Relaxed point defects in CaNbB4 (P6/mmm)

Each is one defect in a periodic cell, named by the atoms that it adds and removes. Nearby atoms may have rearranged, and its site needn't be the most stable one. Unless it was free, the lattice is the bulk crystal's, which may come from another functional.

One interstitial F atom (B48Ca12FNb12), relaxed in PBEsol with the lattice free:
73
Lattice="-3.1058 -5.3794 7.4658 -6.2116 0 -7.4658 3.1058 -5.3794 -7.4658" pbc="T T T"
Nb -3.106 -5.376 -11.204
B -4.729 -4.516 -9.664
B -1.48 -4.517 -9.664
B -3.104 -3.578 -9.676
B -3.105 -7.178 -9.538
B -4.663 -6.275 -9.544
B -1.548 -6.274 -9.539
F -3.104 -3.578 -8.064
Ca -4.671 -8.073 -7.484
Ca 0.01 -5.377 -7.479
Ca -3.108 -5.531 -7.397
Ca -4.793 -2.599 -7.397
B -4.66 -9.85 -5.419
B -6.21 -8.958 -5.416
B -3.104 -8.957 -5.41
B -6.213 -7.169 -5.419
B -3.106 -7.181 -5.381
B 0.001 -7.172 -5.415
B -4.662 -6.273 -5.395
B -1.553 -6.278 -5.397
B 1.555 -6.269 -5.41
B -4.657 -4.471 -5.402
B -1.555 -4.477 -5.402
B 1.56 -4.475 -5.419
B -6.218 -3.572 -5.397
B 0.008 -3.58 -5.395
B -6.223 -1.776 -5.381
B -3.101 -1.788 -5.402
B -4.659 -0.882 -5.395
B -3.104 -3.578 -5.344
Nb -6.208 -5.356 -3.767
Nb -0.013 -5.378 -3.767
Nb -4.653 -8.061 -3.738
Nb -1.542 -8.066 -3.739
Nb 1.546 -8.067 -3.739
Nb -3.102 -5.373 -3.733
Nb -4.659 -2.683 -3.733
Nb -1.551 -2.68 -3.733
B -6.209 -7.082 -2.198
B -1.548 -9.857 -2.077
B -3.096 -8.96 -2.078
B 0.002 -8.958 -2.075
B -3.092 -7.159 -2.072
B -0.002 -7.166 -2.077
B -7.766 -6.26 -2.078
B -4.654 -6.263 -2.073
B -1.551 -6.27 -2.079
B -7.762 -4.471 -2.077
B -4.657 -4.473 -2.077
B -1.553 -4.476 -2.077
B -6.211 -3.578 -2.079
B -3.104 -3.579 -2.071
B -0.005 -3.578 -2.073
B -3.103 -1.786 -2.077
B -0.01 -1.778 -2.072
B -1.55 -0.888 -2.079
Ca -0.001 -10.734 -0.018
Ca -1.535 -8.068 -0.018
Ca -6.21 -5.362 -0.013
Ca -3.097 -5.355 -0.018
Ca -0.007 -5.377 -0.013
Ca -4.646 -2.696 -0.018
Ca -1.569 -2.684 -0.018
Ca -4.518 -7.985 0.069
B -3.09 -7.158 2.085
B -4.648 -6.265 2.069
B -1.552 -6.268 2.056
B -4.651 -4.472 2.051
B -1.557 -4.471 2.051
B -3.104 -3.579 2.055
Nb -1.554 -8.058 3.727
Nb -6.198 -5.381 3.699
Nb -3.105 -5.361 3.727
